Relaxed surfaces of CaRh (Pm-3m)

Miller indices refer to the conventional cell with roughly a = 3.5 Å. A slab's termination, or an adsorbate's site, needn't be the most stable one. Unless it was free, the lattice is the bulk crystal's, which may come from another functional.

A (111) slab (16 Ca and 16 Rh atoms), relaxed in r2SCAN with the first 12 atoms held:
32
Lattice="4.7955 0 0 0 8.3061 0 0 0 29.7032" pbc="T T F"
Ca 2.398 1.384 12.404
Ca 0 5.537 12.404
Rh 0 0 13.383
Rh 2.398 4.153 13.383
Ca 0 2.769 14.362
Ca 2.398 6.922 14.362
Rh 2.398 1.384 15.341
Rh 0 5.537 15.341
Ca 0 0 16.32
Ca 2.398 4.153 16.32
Rh 0 2.769 17.299
Rh 2.398 6.922 17.299
Ca 0.991 6.348 7.436
Ca 1.084 2.013 7.456
Rh 3.269 8.284 7.851
Rh 3.578 1.987 9.098
Rh 4.43 4.228 9.065
Rh 3.353 6.353 9.255
Ca 0.416 8.254 10.312
Ca 2.071 4.102 10.481
Rh 4.632 2.716 11.385
Rh 2.583 6.943 11.559
Ca 2.402 1.383 18.262
Ca 0.003 5.537 18.262
Rh 2.402 4.151 19.345
Rh 0.008 8.303 19.353
Ca 0.006 2.767 20.197
Ca 2.406 6.918 20.201
Rh 2.403 1.378 21.101
Rh 0.014 5.533 21.104
Ca 2.406 4.147 22.253
Ca 0.009 8.3 22.255

A (211) slab (22 Ca and 22 Rh atoms), relaxed in r2SCAN with the first 16 atoms held:
44
Lattice="5.8733 0 0 0 9.591 0 0 0 30.2478" pbc="T T F"
Rh 0.979 0 13.047
Ca 3.916 0 13.047
Rh 0.979 4.796 13.047
Ca 3.916 4.796 13.047
Ca 1.958 2.398 14.432
Rh 4.894 2.398 14.432
Ca 1.958 7.193 14.432
Rh 4.894 7.193 14.432
Ca 0 0 15.816
Rh 2.937 0 15.816
Ca 0 4.796 15.816
Rh 2.937 4.796 15.816
Rh 0.979 2.398 17.2
Ca 3.916 2.398 17.2
Rh 0.979 7.193 17.2
Ca 3.916 7.193 17.2
Ca 0.591 9.59 6.667
Rh 2.969 9.553 8.026
Ca 3.986 2.626 8.34
Ca 4.004 6.902 8.317
Rh 1.126 1.794 9.01
Rh 1.137 7.755 9.011
Rh 5.243 9.56 9.066
Ca 1.1 4.765 9.576
Rh 4.019 4.767 10.245
Ca 2.317 9.575 10.589
Rh 2.63 2.776 11.146
Rh 2.606 6.75 11.09
Ca 5.668 2.334 11.573
Ca 5.658 7.235 11.567
Ca 2.163 4.859 18.675
Ca 2.173 9.55 18.681
Rh 5.201 4.417 19.102
Rh 5.225 0.443 19.158
Ca 5.514 7.209 19.659
Rh 3.812 2.426 20.003
Ca 0.857 2.429 20.672
Rh 0.832 5.399 21.238
Rh 2.588 7.224 21.182
Rh 0.821 9.03 21.236
Ca 3.827 0.291 21.93
Ca 3.845 4.567 21.908
Rh 4.862 7.232 22.222
Ca 1.366 7.195 23.581

A (221) slab (28 Ca and 28 Rh atoms), relaxed in r2SCAN with the first 26 atoms held:
56
Lattice="7.5824 0 0 -3.0329 9.0988 0 0 0 30.8443" pbc="T T F"
Rh 5.308 4.297 12.031
Rh 3.791 8.846 12.031
Ca 0 2.527 12.596
Ca -1.516 7.077 12.596
Rh 2.275 0.758 13.162
Rh 0.758 5.308 13.162
Ca 3.033 3.538 13.727
Ca 1.516 8.088 13.727
Rh 5.308 1.769 14.292
Rh 3.791 6.319 14.292
Ca 0 0 14.857
Ca -1.516 4.549 14.857
Rh 0.758 2.78 15.422
Rh -0.758 7.33 15.422
Ca 3.033 1.011 15.987
Ca 1.516 5.56 15.987
Rh 3.791 3.791 16.552
Rh 2.275 8.341 16.552
Ca 6.066 2.022 17.118
Ca 4.549 6.571 17.118
Rh 0.758 0.253 17.683
Rh -0.758 4.802 17.683
Ca 1.516 3.033 18.248
Ca 0 7.582 18.248
Rh 3.791 1.264 18.813
Rh 2.275 5.813 18.813
Ca 1.187 3.985 7.211
Ca -0.538 7.709 7.843
Rh 1.203 1.428 8.06
Ca 3.246 8.935 8.543
Ca 4.807 3.938 8.751
Rh 3.577 1.194 8.905
Rh 2.342 5.939 8.977
Rh 4.914 6.734 9.588
Rh -0.502 2.438 9.691
Rh 2.142 3.342 9.651
Rh 1.103 7.967 10.161
Ca -0.113 5.22 10.362
Ca 1.466 0.347 10.526
Ca 4.594 1.593 11.429
Ca 3.054 6.018 11.551
Ca 4.528 4.092 19.294
Ca 2.988 8.516 19.415
Ca 1.567 0.664 20.318
Ca 0.113 4.89 20.482
Rh 6.48 2.143 20.683
Rh -2.142 6.767 21.194
Rh 0.502 7.672 21.153
Rh 2.668 3.375 21.256
Rh 5.24 4.171 21.867
Rh 4.005 8.916 21.939
Ca 2.776 6.172 22.093
Ca 4.337 1.175 22.301
Rh -1.203 8.682 22.784
Ca 0.538 2.4 23.002
Ca -1.187 6.125 23.633

A (110) slab (6 Ca and 6 Rh atoms), relaxed in r2SCAN:
12
Lattice="3.3909 0 0 0 4.7955 0 0 0 27.0088" pbc="T T F"
Ca 0 0 7.383
Rh 1.695 2.398 7.783
Rh 1.695 0 9.777
Ca 0 2.398 9.974
Ca 0 0 12.267
Rh 1.695 2.398 12.368
Rh 1.695 0 14.641
Ca 0 2.398 14.742
Ca 0 0 17.035
Rh 1.695 2.398 17.232
Rh 1.695 0 19.226
Ca 0 2.398 19.626
